Relaxed point defects in Cu4Al4Si7Se10S8 (P1)

Each is one defect in a periodic cell, named by the atoms that it adds and removes. Nearby atoms may have rearranged, and its site needn't be the most stable one. Unless it was free, the lattice is the bulk crystal's, which may come from another functional.

Cu in place of one S atom (Al8Cu9S15Se20Si14, charge -1), loosely relaxed in r2SCAN:
66
Lattice="7.5808 7.5804 -0.0076 -7.5822 7.5819 0.0017 1.8863 -1.8992 12.9852" pbc="T T T"
Si 0.014 7.568 0
Se -0.181 11.335 0.031
Se -0.162 3.825 0.094
Si 0.009 13.251 1.322
Si -0.02 1.933 1.41
Si -0.021 5.68 1.461
Si -0.005 9.518 1.452
Se -5.596 5.729 2.432
Se 1.981 1.944 2.547
Se 5.669 5.701 2.558
Se 5.59 9.503 2.592
Se -1.92 5.777 2.726
Se 1.891 5.759 2.701
Se 1.909 9.615 2.678
Se -1.915 9.599 2.757
Cu -5.727 7.572 3.989
Al 5.765 7.581 4.012
Cu -1.921 3.802 4.128
Al 1.855 3.797 4.067
Cu -1.19 11.507 4.108
Al 1.342 11.624 4.09
Al -1.76 7.673 4.205
Cu 1.772 7.705 4.17
S 3.556 11.437 5.134
S 3.87 3.836 5.163
S -3.801 7.478 5.293
S 3.855 7.473 5.272
S 0.011 0.063 5.358
S 0.011 3.709 5.41
S -0.009 7.82 5.585
Cu 0.05 11.961 6.139
Si -3.873 5.589 6.32
Si 3.868 5.609 6.33
Si -0.002 1.874 6.507
Si -0.014 9.738 6.741
S 5.758 5.482 7.432
S -2.078 5.557 7.494
S 2.088 5.6 7.51
S 1.845 13.127 7.474
S -1.829 1.86 7.641
S 1.812 1.791 7.656
S -1.906 9.385 7.829
S 1.91 9.366 7.792
Cu 5.688 7.383 8.728
Al 1.827 -0.176 8.838
Al 5.659 3.736 8.943
Al -1.941 3.784 8.892
Cu 1.955 3.767 8.854
Cu -1.946 7.359 8.854
Al 1.965 7.422 8.869
Cu 1.971 11.36 8.929
Se 0.007 3.72 10.299
Se 0.01 7.516 10.251
Se -3.849 7.594 10.298
Se 3.855 7.584 10.321
Se 7.529 7.574 10.285
Se 3.786 3.642 10.438
Se 0.014 11.311 10.364
Se 3.822 11.206 10.45
Si -0.031 5.65 11.547
Si -3.746 5.664 11.533
Si 3.844 5.654 11.565
Si 7.507 5.669 11.562
Si -5.694 5.683 12.929
Se -1.888 5.836 12.894
Se 5.677 5.762 12.955

Al in place of one Cu atom (Al9Cu7S16Se20Si14, charge +2), loosely relaxed in r2SCAN:
66
Lattice="7.5808 7.5804 -0.0076 -7.5822 7.5819 0.0017 1.8863 -1.8992 12.9852" pbc="T T T"
Se -0.049 11.381 0.032
Se -0.052 3.758 0.054
Si -0.073 1.899 1.374
Si -0.013 5.641 1.393
Si -0.006 9.508 1.387
Si -0.087 13.233 1.359
Se 1.966 1.903 2.631
Se 5.606 5.641 2.617
Se -1.945 5.667 2.624
Se 1.911 5.697 2.63
Se -2 9.495 2.554
Se 1.979 9.486 2.569
Se 5.568 9.489 2.58
Se 1.877 13.247 2.669
Al -1.781 7.61 3.99
Al 5.666 7.57 4
Cu -1.864 3.773 4.106
Al 1.818 3.865 4.132
Al -5.756 7.591 4.088
Cu 1.817 7.624 4.104
Cu -1.857 11.328 4.108
Al 1.782 11.265 4.134
S -3.841 3.835 5.296
S 3.752 3.859 5.303
S -3.792 7.492 5.275
S 3.81 7.518 5.296
S -0.037 0.08 5.401
S -0.019 3.732 5.429
S -0.052 7.642 5.425
S -0.029 11.29 5.445
Si 3.785 5.689 6.443
Si -3.839 5.613 6.477
Si 0.006 1.96 6.605
Si -0.039 9.461 6.57
S -5.672 5.705 7.535
S -2.003 5.67 7.532
S 1.952 5.704 7.531
S 5.614 5.665 7.538
S -1.835 1.915 7.659
S 1.845 1.862 7.661
S 1.799 9.443 7.666
S -1.873 9.501 7.669
Cu -1.94 7.521 8.849
Cu 5.646 7.518 8.845
Cu 1.894 11.427 8.848
Al 1.891 -0.07 8.927
Al -1.923 3.85 8.912
Al 5.653 3.847 8.905
Cu 1.919 3.855 8.855
Al 1.891 7.512 8.902
Se -0.032 0.046 10.326
Se -0.002 3.756 10.324
Se -0.033 7.608 10.32
Se -0.008 11.336 10.33
Se 3.78 3.678 10.384
Se -3.801 7.686 10.373
Se 3.778 7.692 10.361
Se 3.769 11.257 10.363
Si -3.746 5.68 11.51
Si 3.827 5.69 11.511
Si 7.497 5.69 11.536
Si -0.063 5.686 11.556
Si 1.901 5.664 12.942
Se -1.929 5.774 12.909
Se 5.655 5.796 12.903
Si 1.888 13.237 12.914

Al in place of one Cu atom (Al9Cu7S16Se20Si14, charge -2), loosely relaxed in r2SCAN:
66
Lattice="7.5808 7.5804 -0.0076 -7.5822 7.5819 0.0017 1.8863 -1.8992 12.9852" pbc="T T T"
Se -0.187 3.778 0.085
Si 0.06 7.663 0.057
Se -0.063 11.262 0.155
Si -0.048 1.897 1.436
Si -0.015 5.685 1.379
Si 0.077 13.175 1.356
Si 0.242 9.57 1.887
Se 2.531 9.491 2.451
Se 1.938 1.914 2.598
Se 1.897 5.709 2.647
Se -5.586 5.781 2.583
Se 5.561 9.43 2.615
Se 5.747 5.614 2.728
Se -1.929 5.742 2.661
Se -2.682 9.608 2.869
Al -0.921 11.016 3.524
Al 1.759 11.287 3.802
Al -1.935 7.719 4.023
Cu 1.89 7.753 3.995
Cu -1.919 3.788 4.107
Al 1.815 3.799 4.076
Cu -5.755 7.622 4.127
Al 5.723 7.588 4.132
S 3.662 11.434 5.237
S 3.702 3.931 5.313
S 3.788 7.532 5.334
S -0.015 7.787 5.272
S -0.03 3.694 5.403
S -3.803 7.476 5.358
S -0.024 0.065 5.452
S 0.042 11.355 5.618
Si -3.833 5.631 6.408
Si 3.706 5.698 6.448
Si -0.015 1.898 6.554
Si -0.024 9.463 6.597
S -1.99 5.619 7.521
S -5.622 5.68 7.59
S 1.883 5.731 7.57
S 5.55 5.658 7.55
S -1.835 1.925 7.69
S 1.808 1.869 7.686
S 1.82 9.412 7.691
S -1.847 9.45 7.692
Cu 5.631 7.516 8.849
Al 1.906 -0.071 8.906
Al 5.66 3.826 8.879
Al -1.915 3.85 8.928
Cu 1.893 3.856 8.867
Cu -1.943 7.452 8.851
Cu 1.928 11.394 8.869
Al 1.879 7.51 8.952
Se 3.795 3.647 10.341
Se -0.048 7.597 10.337
Se 7.562 7.578 10.301
Se -0.001 11.298 10.313
Se -0.011 3.76 10.355
Se -3.797 7.669 10.381
Se 3.777 7.661 10.378
Se 3.793 11.251 10.407
Si 3.739 5.637 11.536
Si 7.522 5.644 11.538
Si -3.75 5.678 11.563
Si 0.051 5.69 11.617
Se 5.654 5.746 12.869
Se -1.887 5.807 12.909
Si 1.88 13.222 12.947

Al in place of one Cu atom (Al9Cu7S16Se20Si14, charge -1, atomic moments summing to 0.4 μB), loosely relaxed in r2SCAN:
66
Lattice="7.5808 7.5804 -0.0076 -7.5822 7.5819 0.0017 1.8863 -1.8992 12.9852" pbc="T T T"
Se -0.215 3.818 0.079
Si 0.045 7.691 0.1
Si 0.101 13.235 1.32
Si -0.071 1.951 1.43
Si -0.037 5.695 1.422
Si 0.27 9.759 1.671
Se 2.44 9.489 2.497
Se 1.877 1.893 2.613
Se -5.601 5.766 2.624
Se 5.567 9.391 2.634
Se 5.759 5.568 2.668
Se -1.95 5.683 2.695
Se 1.892 5.696 2.651
Se -2.702 9.441 2.859
Al -1.003 10.922 3.378
Al 1.893 11.311 3.9
Cu 1.87 7.7 4.025
Cu -1.872 3.736 4.124
Al 1.806 3.785 4.087
Al 5.749 7.538 4.131
Al -1.985 7.618 4.11
Cu -5.791 7.606 4.156
S 3.719 3.899 5.293
S 3.805 7.502 5.313
S -0.034 7.712 5.31
S 3.728 11.407 5.304
S -0.016 3.7 5.438
S -3.848 7.453 5.409
S 0.061 11.274 5.406
S -0.033 0.044 5.494
Si 3.724 5.668 6.432
Si -3.835 5.619 6.471
Si -0.018 1.897 6.574
Si -0.024 9.432 6.564
S -1.979 5.645 7.548
S 5.571 5.643 7.536
S -5.653 5.646 7.601
S 1.905 5.716 7.559
S -1.833 1.934 7.714
S 1.805 1.863 7.704
S 1.806 9.422 7.672
S -1.852 9.491 7.653
Cu -1.925 7.508 8.842
Cu 5.643 7.502 8.839
Al 1.892 -0.086 8.907
Al 5.645 3.842 8.903
Al -1.884 3.867 8.943
Cu 1.908 3.856 8.876
Al 1.885 7.504 8.933
Cu 1.901 11.373 8.897
Se -0.034 7.635 10.335
Se 7.553 7.593 10.311
Se -0.024 11.309 10.339
Se 3.784 3.67 10.382
Se 0.014 3.808 10.386
Se -3.798 7.699 10.357
Se 3.786 7.664 10.365
Se 3.806 11.283 10.389
Si -3.763 5.714 11.537
Si 7.527 5.665 11.549
Si 0.028 5.745 11.637
Si 3.746 5.67 11.564
Se 5.658 5.774 12.88
Se -1.915 5.855 12.898
Si 1.889 -1.869 12.958
Se 1.969 9.512 12.966

Al in place of one Si atom (Al9Cu8S16Se20Si13, charge -3), loosely relaxed in r2SCAN:
66
Lattice="7.5808 7.5804 -0.0076 -7.5822 7.5819 0.0017 1.8863 -1.8992 12.9852" pbc="T T T"
Si 0.024 0.049 0.027
Si 0.034 7.563 0.031
Se -0.114 3.735 0.148
Se -0.126 11.203 0.093
Si -0.002 5.616 1.406
Al -0.008 13.167 1.412
Si -0.009 9.452 1.576
Si -0.01 1.885 1.661
Se 2.322 1.919 2.593
Se -2.209 9.498 2.623
Se 2.194 9.478 2.609
Se 5.242 9.51 2.616
Se -5.606 5.696 2.718
Se -1.923 5.703 2.67
Se 1.91 5.703 2.671
Se 5.583 5.706 2.704
Al 1.906 3.724 4.025
Al 5.641 7.652 4.016
Al 1.922 11.352 4.039
Cu -1.858 3.747 4.103
Cu 1.849 7.646 4.124
Cu -5.72 7.68 4.102
Al -1.887 7.655 4.052
Cu -1.859 11.352 4.125
S -0.054 0.131 5.347
S 0.044 3.718 5.355
S -3.794 3.856 5.387
S 3.757 3.868 5.368
S -3.758 7.516 5.369
S 3.786 7.527 5.383
S -0.042 7.687 5.396
S 0.051 11.29 5.37
Si -0.005 1.918 6.497
Si -3.782 5.69 6.457
Si 3.777 5.693 6.453
Si 0.011 9.503 6.517
S -5.614 5.721 7.573
S -1.948 5.667 7.572
S 1.954 5.708 7.587
S 5.619 5.667 7.555
S 1.811 1.892 7.657
S -1.802 1.969 7.685
S 1.817 9.466 7.687
S -1.791 9.552 7.691
Cu -1.904 7.55 8.836
Cu 5.655 7.544 8.826
Al 1.908 -0.028 8.892
Cu 1.908 3.841 8.893
Al 5.696 3.883 8.947
Al 1.905 7.536 8.909
Cu 1.915 11.44 8.888
Al -1.904 3.873 8.952
Se -0.011 0.076 10.284
Se -0.006 7.618 10.313
Se 3.792 7.715 10.347
Se -3.781 7.754 10.324
Se 3.803 3.719 10.403
Se 0.005 3.78 10.387
Se 3.796 11.321 10.409
Se 0.016 11.392 10.383
Si -0.004 5.724 11.615
Si 3.803 5.735 11.563
Si -3.835 5.783 11.556
Si 7.611 5.774 11.597
Se -1.932 5.887 12.875
Se 5.68 5.885 12.887

Al in place of one Se atom (Al9Cu8S16Se19Si14, charge +1), loosely relaxed in r2SCAN:
66
Lattice="7.5808 7.5804 -0.0076 -7.5822 7.5819 0.0017 1.8863 -1.8992 12.9852" pbc="T T T"
Si 0.008 14.962 0.029
Se -0.129 11.314 0.084
Si 0.013 5.639 1.165
Si 0 1.722 1.362
Si 0 9.498 1.455
Si -0.007 13.116 1.457
Se 1.987 1.88 2.544
Se -1.895 5.603 2.494
Se 1.906 5.657 2.501
Se 5.636 5.648 2.648
Se -1.98 9.443 2.617
Se 1.984 9.473 2.616
Se 5.608 9.458 2.551
Se -5.658 5.659 2.673
Al 1.797 3.79 3.999
Al -1.791 7.501 4.002
Al 5.758 7.582 4.048
Cu -1.848 3.773 4.079
Cu 1.824 7.541 4.053
Cu -5.73 7.612 4.105
Cu -1.853 11.327 4.128
Al 1.83 11.344 4.112
S -3.802 3.856 5.332
S 3.723 3.874 5.274
S -3.722 7.477 5.252
S 3.804 7.509 5.262
S -0.01 0.094 5.426
S 0.01 3.741 5.406
S -0.019 7.616 5.423
S -0.001 11.29 5.451
Si -3.786 5.697 6.441
Si 3.777 5.698 6.411
Si 0.017 1.922 6.531
Si -0.031 9.453 6.539
S -2.006 5.718 7.646
S 1.96 5.718 7.553
S 5.595 5.691 7.58
S -5.602 5.751 7.6
S 1.839 1.892 7.693
S -1.789 1.951 7.704
S -1.874 9.522 7.676
S 1.793 9.456 7.681
Al 1.914 -0.009 8.94
Al -1.891 3.862 8.944
Cu 1.92 3.871 8.869
Al 5.65 3.86 8.906
Al 1.899 7.532 8.901
Cu -1.979 7.598 8.921
Cu 5.705 7.579 8.885
Cu 1.926 11.438 8.857
Se -0.033 7.648 10.328
Se -0.004 11.379 10.318
Se 3.772 3.73 10.436
Se 0.036 3.786 10.406
Se 3.803 7.734 10.357
Se 3.795 11.282 10.396
Se 0.059 0.127 10.512
Se -3.88 7.785 10.59
Si -3.756 5.64 11.631
Si 7.53 5.655 11.632
Si -0.036 5.754 11.598
Si 3.842 5.768 11.55
Al 1.899 1.62 12.642
Si 1.92 5.748 12.962
Se -1.897 5.81 12.957
Se 5.666 5.832 12.956

Al in place of one Se atom (Al9Cu8S16Se19Si14, charge +3), relaxed in r2SCAN:
66
Lattice="7.5808 7.5804 -0.0076 -7.5822 7.5819 0.0017 1.8863 -1.8992 12.9852" pbc="T T T"
Se -0.171 3.807 0.042
Se -0.258 11.367 -0.001
Si -0.032 9.51 1.28
Si -0.038 13.233 1.347
Si 0.013 1.961 1.405
Si -0.031 5.643 1.393
Se 2.034 1.923 2.542
Se -5.646 5.752 2.519
Se 2.141 9.49 2.456
Se -1.976 1.991 2.612
Se 1.917 5.69 2.586
Se 5.607 5.729 2.577
Se -1.96 5.926 2.651
Al -0.195 9.22 3.625
Al 1.98 11.435 3.88
Al 1.817 3.78 4.014
Cu -5.75 7.627 4.047
Cu 1.931 7.62 3.984
Al 5.743 7.65 4.034
Cu -1.891 3.935 4.099
Cu -1.932 11.771 4.312
Al -1.818 6.287 5.03
S -0.006 11.016 5.111
S 3.696 3.84 5.326
S -3.808 7.393 5.323
S 3.817 7.532 5.28
S 0.007 7.694 5.334
S 3.683 11.405 5.341
S -0.017 0.097 5.377
S 0.006 3.75 5.397
Si 3.756 5.702 6.419
Si -0.031 1.895 6.533
Si -4.102 5.664 6.5
Si 0.001 9.44 6.733
S -2.121 5.692 7.444
S 1.925 5.74 7.516
S 5.61 5.657 7.489
S -1.871 1.931 7.621
S 1.791 1.869 7.65
S -1.878 9.535 7.64
S 1.707 13.238 7.594
S 1.849 9.462 7.706
Cu 1.906 3.867 8.813
Cu -1.951 7.53 8.788
Cu 5.638 7.516 8.807
Al 1.798 -0.041 8.925
Al -1.891 3.821 8.885
Al 5.634 3.899 8.933
Cu 1.852 11.411 8.933
Al 1.92 7.489 8.95
Se 0.004 3.766 10.3
Se -0.056 7.623 10.271
Se -3.823 7.702 10.299
Se 7.488 7.661 10.347
Se 3.799 11.312 10.345
Se 3.748 3.674 10.36
Se 3.8 7.701 10.379
Se -0.056 11.333 10.381
Si -3.77 5.735 11.509
Si -0.075 5.701 11.516
Si 3.818 5.678 11.499
Si 7.501 5.719 11.557
Si 1.88 -1.884 12.948
Si 1.878 5.641 12.909
Se 5.638 5.768 12.897
Se -1.914 5.855 12.873

Al in place of one Se atom (Al9Cu8S16Se19Si14, charge -1), loosely relaxed in r2SCAN:
66
Lattice="7.5808 7.5804 -0.0076 -7.5822 7.5819 0.0017 1.8863 -1.8992 12.9852" pbc="T T T"
Si 0.022 15.128 0.043
Si 0.037 7.552 0.057
Se -0.119 11.358 0.087
Si -0.009 2.035 1.316
Si -0.007 5.527 1.349
Si -0.002 9.497 1.421
Si -0.003 13.215 1.419
Se 1.992 1.892 2.566
Se -1.948 5.669 2.646
Se 1.929 5.713 2.642
Se -1.98 9.472 2.612
Se 1.985 9.484 2.596
Se 5.579 9.483 2.581
Se -5.66 5.688 2.664
Se 5.657 5.676 2.66
Al 1.835 3.778 4.01
Al 5.761 7.624 4.041
Cu -1.845 3.761 4.115
Cu -5.729 7.63 4.111
Al -1.821 7.565 4.053
Cu 1.853 7.612 4.119
Cu -1.839 11.343 4.124
Al 1.827 11.355 4.073
S -3.831 3.85 5.317
S 3.75 3.846 5.295
S -3.751 7.51 5.308
S 3.836 7.509 5.307
S -0.01 0.086 5.428
S 0.033 3.715 5.417
S -0.013 7.643 5.435
S 0.02 11.286 5.445
Si -3.791 5.685 6.424
Si 3.795 5.673 6.41
Si 0.017 1.905 6.547
Si 0.005 9.46 6.557
S -1.967 5.653 7.546
S 5.619 5.652 7.534
S -5.603 5.702 7.571
S 1.985 5.683 7.565
S -1.799 1.935 7.702
S 1.836 1.862 7.706
S 1.831 9.429 7.694
S -1.813 9.509 7.703
Cu 5.65 7.51 8.841
Al 1.921 -0.069 8.925
Cu 1.944 3.834 8.901
Al -1.904 3.864 8.928
Al 5.703 3.865 8.922
Cu -1.901 7.503 8.855
Al 1.924 7.495 8.917
Cu 1.947 11.415 8.868
Se 0.002 7.587 10.329
Se 7.561 7.57 10.324
Se 0.033 11.325 10.349
Se 3.829 3.685 10.42
Se 0.013 3.756 10.374
Se -3.764 7.654 10.396
Se 3.805 7.675 10.382
Se 3.806 11.247 10.406
Si -3.751 5.657 11.588
Si -0.008 5.691 11.619
Si 3.837 5.694 11.582
Si 7.558 5.656 11.605
Al 1.82 1.903 12.445
Se -1.894 5.789 12.943
Se 5.689 5.794 12.948

Al in place of one Se atom (Al9Cu8S16Se19Si14, charge -3), relaxed in r2SCAN:
66
Lattice="7.5808 7.5804 -0.0076 -7.5822 7.5819 0.0017 1.8863 -1.8992 12.9852" pbc="T T T"
Si 0.199 7.614 0.021
Se -0.026 3.755 0.064
Se -3.251 8.541 0.401
Si 0.007 1.859 1.381
Si -0.026 5.641 1.407
Si 0.079 9.524 1.445
Si 0.025 13.218 1.356
Al -2.116 9.512 2.392
Se 1.957 1.875 2.638
Se -1.951 5.514 2.609
Se 5.673 5.695 2.609
Se 2.129 9.487 2.602
Se 5.609 9.463 2.57
Se -5.683 5.714 2.698
Se 1.893 5.682 2.668
Al -1.864 7.583 3.91
Cu -2.03 11.273 3.928
Al 5.774 7.581 4.029
Al 1.796 11.325 4.05
Cu -1.866 3.702 4.147
Al 1.805 3.77 4.082
Cu 1.818 7.643 4.117
Cu -5.739 7.607 4.187
S 3.722 3.86 5.309
S -3.749 7.428 5.319
S 3.832 7.475 5.275
S -0.102 11.194 5.294
S 3.716 11.404 5.314
S -0.011 3.71 5.449
S -0.067 7.551 5.404
S -0.045 0.092 5.463
Si 3.758 5.669 6.434
Si -3.824 5.65 6.455
Si -0.052 9.391 6.452
Si -0.027 1.907 6.595
S 5.598 5.636 7.536
S -5.679 5.698 7.53
S -2.003 5.625 7.586
S 1.949 5.692 7.588
S 1.781 9.412 7.571
S -1.84 9.468 7.645
S 1.767 1.889 7.753
S -1.818 1.951 7.757
Cu 1.801 11.379 8.739
Cu 5.661 7.499 8.845
Al 1.916 -0.093 8.933
Al 5.67 3.802 8.87
Cu -1.968 7.51 8.867
Al 1.895 7.537 8.885
Al -1.978 3.875 9.032
Cu 1.778 3.868 8.983
Se 3.63 11.164 10.247
Se 3.79 3.611 10.331
Se 7.56 7.572 10.328
Se 0.004 7.684 10.285
Se -0.021 11.32 10.322
Se -3.833 7.631 10.37
Se 3.792 7.637 10.359
Se -0.111 3.96 10.56
Si 3.845 5.603 11.487
Si -3.571 5.55 11.607
Si 7.577 5.654 11.587
Si 0.096 5.958 11.807
Si -5.612 5.625 12.895
Se 5.671 5.72 12.855
Se 2.085 9.51 12.975

Al in place of one Se atom (Al9Cu8S16Se19Si14, charge +2, atomic moments summing to 0.5 μB), loosely relaxed in r2SCAN:
66
Lattice="7.5808 7.5804 -0.0076 -7.5822 7.5819 0.0017 1.8863 -1.8992 12.9852" pbc="T T T"
Se -0.151 3.792 0.063
Se -0.21 11.308 0.064
Si 0.036 1.931 1.409
Si 0.001 5.649 1.397
Si 0.119 9.474 1.436
Si -0.011 13.189 1.361
Se 2.246 9.495 2.406
Se 2.048 1.909 2.563
Se -1.936 1.972 2.631
Se -5.654 5.702 2.575
Se 1.934 5.695 2.605
Se 5.627 5.702 2.596
Se -1.94 5.927 2.647
Al -1.204 9.362 3.532
Al 1.93 11.317 3.893
Al 1.823 3.786 4.017
Cu 1.962 7.668 3.971
Cu -1.886 3.94 4.113
Cu -5.741 7.603 4.056
Al 5.752 7.619 4.052
Cu -2.004 11.569 4.22
Al -1.756 6.316 5.04
S -0.067 7.887 5.086
S 0.018 11.173 5.189
S -3.781 7.383 5.318
S 3.821 7.536 5.285
S 3.695 11.4 5.33
S -0.002 0.089 5.394
S 0.013 3.743 5.399
S 3.668 3.85 5.365
Si 3.748 5.723 6.43
Si -0.019 1.89 6.538
Si -4.08 5.644 6.481
Si 0.013 9.504 6.6
S -2.095 5.7 7.443
S 5.593 5.669 7.513
S 1.901 5.764 7.509
S -1.847 1.938 7.646
S -1.837 9.534 7.621
S 1.84 9.454 7.65
S 1.742 13.243 7.602
S 1.803 1.874 7.656
Cu 1.911 3.888 8.805
Cu -1.934 7.538 8.782
Cu 5.641 7.523 8.832
Al 1.829 -0.041 8.923
Al -1.864 3.839 8.891
Al 5.66 3.88 8.915
Al 1.903 7.524 8.928
Cu 1.866 11.388 8.906
Se 3.762 3.685 10.342
Se 0.028 3.79 10.316
Se -0.05 7.628 10.282
Se -3.804 7.694 10.31
Se 3.811 11.309 10.334
Se -0.065 0.063 10.353
Se 3.786 7.698 10.373
Se -0.029 11.311 10.371
Si -3.744 5.72 11.52
Si 3.839 5.68 11.507
Si -0.052 5.722 11.552
Si 7.511 5.694 11.55
Si 1.915 5.669 12.945
Se -1.903 5.836 12.907
Se 5.663 5.756 12.906
Si 1.888 13.24 12.943

Al in place of one Se atom (Al9Cu8S16Se19Si14, charge -2, atomic moments summing to 0.4 μB), relaxed in r2SCAN:
66
Lattice="7.5808 7.5804 -0.0076 -7.5822 7.5819 0.0017 1.8863 -1.8992 12.9852" pbc="T T T"
Si 0.199 7.602 -0.001
Se -0.089 3.778 0.073
Se -3.244 8.564 0.403
Si 0.04 13.219 1.344
Si 0.01 1.875 1.38
Si -0.024 5.659 1.422
Si 0.179 9.547 1.378
Al -2.032 9.479 2.317
Se 5.678 5.614 2.597
Se 5.624 9.439 2.586
Se 2.17 9.485 2.597
Se 1.949 1.871 2.652
Se -1.944 5.641 2.651
Se -5.671 5.713 2.681
Se 1.898 5.675 2.671
Al 5.758 7.536 4.031
Al -1.939 7.658 4.049
Cu -1.973 11.223 4.004
Al 1.828 11.332 4.04
Cu -1.865 3.742 4.11
Al 1.77 3.767 4.091
Cu 1.814 7.636 4.105
Cu -5.786 7.588 4.182
S 3.706 3.818 5.305
S 3.821 7.448 5.27
S -0.063 11.194 5.299
S 3.73 11.417 5.306
S -3.817 7.46 5.366
S -0.072 7.578 5.393
S -0.071 0.069 5.472
S -0.034 3.71 5.453
Si 3.763 5.642 6.428
Si -3.839 5.645 6.473
Si -0.03 9.401 6.48
Si -0.052 1.898 6.591
S 5.596 5.622 7.531
S -5.692 5.687 7.537
S -2.009 5.632 7.58
S 1.95 5.671 7.567
S 1.807 9.408 7.574
S -1.832 9.473 7.643
S 1.743 1.884 7.747
S -1.842 1.95 7.749
Cu 5.661 7.494 8.83
Cu 1.8 11.371 8.753
Al 1.902 -0.092 8.933
Al 5.666 3.799 8.884
Cu -1.981 7.514 8.863
Al 1.907 7.517 8.874
Al -1.976 3.875 9.027
Cu 1.768 3.858 8.981
Se 3.778 3.609 10.337
Se 7.548 7.576 10.327
Se 0.005 7.688 10.264
Se 3.637 11.18 10.255
Se -0.024 11.317 10.332
Se -3.844 7.643 10.368
Se 3.797 7.629 10.351
Se -0.113 3.959 10.566
Si 3.864 5.602 11.481
Si -3.571 5.564 11.598
Si 7.579 5.661 11.583
Si 0.097 5.969 11.781
Si -5.609 5.64 12.894
Se 5.679 5.719 12.859
Se 2.113 9.514 12.945

Al in place of one S atom (Al9Cu8S15Se20Si14, charge +1), loosely relaxed in r2SCAN:
66
Lattice="7.5808 7.5804 -0.0076 -7.5822 7.5819 0.0017 1.8863 -1.8992 12.9852" pbc="T T T"
Se -0.147 11.312 0.109
Si -0.055 5.545 1.274
Si 0.002 1.869 1.394
Si -0.029 13.18 1.441
Si -0.021 9.452 1.464
Se -2.053 5.516 2.363
Se 1.867 5.588 2.528
Se 1.986 1.837 2.57
Se 5.59 9.429 2.554
Se 5.646 5.602 2.711
Se 1.923 9.413 2.706
Se 1.878 13.2 2.701
Se -1.904 9.322 2.751
Al 1.816 3.722 4.004
Cu -1.86 3.776 4.022
Al -1.65 7.235 3.958
Cu 1.808 7.42 3.999
Al 5.747 7.576 4.049
Cu -5.74 7.579 4.128
Cu -1.794 11.278 4.189
Al 1.776 11.317 4.181
S -3.647 7.508 5.169
S 3.73 7.55 5.243
S -0.007 3.741 5.349
S -3.785 3.877 5.308
S 3.706 3.882 5.286
S -0.031 0.095 5.444
S 0.013 11.138 5.558
Al -0.008 6.912 5.998
Si 3.72 5.725 6.346
Si -3.749 5.752 6.334
Si -0.006 1.932 6.539
Si 0.048 9.316 6.781
S 5.484 5.749 7.524
S -5.518 5.783 7.518
S -1.847 5.819 7.485
S 1.794 5.881 7.473
S 1.827 1.948 7.647
S -1.824 2.022 7.665
S -1.877 9.575 7.756
S 1.916 9.568 7.832
Cu 1.842 3.966 8.783
Cu 5.641 7.607 8.827
Al 1.942 0.003 8.889
Al -1.814 3.942 8.897
Al 5.644 3.932 8.898
Cu -1.932 7.598 8.91
Cu 1.953 11.585 8.901
Al 1.94 7.657 9.009
Se -0.005 0.053 10.272
Se -3.716 3.793 10.347
Se 3.724 3.799 10.319
Se 0.001 11.412 10.3
Se 0.036 3.81 10.368
Se -3.79 7.742 10.4
Se -0.013 7.666 10.364
Se 3.832 7.752 10.422
Si 3.852 5.741 11.547
Si -3.722 5.742 11.558
Si -0.048 5.746 11.6
Si 7.535 5.731 11.552
Se 1.831 1.775 12.948
Se 5.687 5.813 12.928
Si 1.917 5.656 12.958
Se -1.899 5.881 12.955
Si 1.907 13.199 12.958

Al in place of one S atom (Al9Cu8S15Se20Si14, charge +3), loosely relaxed in r2SCAN:
66
Lattice="7.5808 7.5804 -0.0076 -7.5822 7.5819 0.0017 1.8863 -1.8992 12.9852" pbc="T T T"
Se 0.092 3.838 0.064
Se 0.044 11.336 0.093
Si 0.014 1.948 1.391
Si -0.041 5.668 1.415
Si 0.02 13.233 1.407
Si 0.016 9.509 1.462
Se 2.034 1.944 2.537
Se -2.07 5.646 2.481
Se 5.594 9.507 2.533
Se -5.626 5.713 2.638
Se 5.646 5.679 2.597
Se -1.978 9.492 2.638
Se 1.63 5.987 3.021
Se 1.758 9.289 2.999
Al -1.865 7.503 3.941
Cu -1.872 3.83 4.013
Al 1.92 3.809 3.977
Al 5.744 7.61 4.006
Cu -5.686 7.664 4.08
Cu -1.767 11.392 4.104
Al 1.796 11.439 4.102
Cu 0.631 7.76 4.652
S 3.799 7.524 5.218
S 0.018 3.697 5.303
S 3.775 3.844 5.28
S -3.793 3.887 5.279
S -3.695 7.576 5.289
S 0.006 0.141 5.375
S 0.017 11.395 5.491
Al 0.008 5.875 6.115
Si -3.786 5.727 6.333
Si 3.839 5.72 6.292
Si 0.106 9.474 6.434
Si -0.012 1.857 6.617
S -5.521 5.73 7.542
S -1.868 5.705 7.525
S 5.55 5.694 7.534
S 1.908 5.755 7.517
S -1.74 9.469 7.547
S 1.902 9.454 7.626
S 1.833 1.903 7.663
S -1.856 1.96 7.656
Al 5.714 3.821 8.832
Cu 1.907 3.886 8.84
Cu -1.824 7.584 8.812
Cu 5.697 7.553 8.835
Cu 1.956 11.424 8.821
Al 1.94 -0.036 8.92
Al -1.811 3.813 8.978
Al 1.898 7.611 8.97
Se 0.012 0.058 10.323
Se 3.807 3.698 10.295
Se -3.715 7.721 10.321
Se 3.823 7.684 10.348
Se 0.032 11.344 10.286
Se 3.83 11.304 10.33
Se 0.073 3.769 10.393
Se -0.007 7.673 10.372
Si -3.729 5.733 11.503
Si 3.85 5.678 11.501
Si 7.564 5.692 11.534
Si -0.017 5.729 11.595
Se -1.903 5.812 12.894
Se 5.684 5.765 12.865
Si -5.648 5.674 12.951
Si 1.943 5.689 12.979
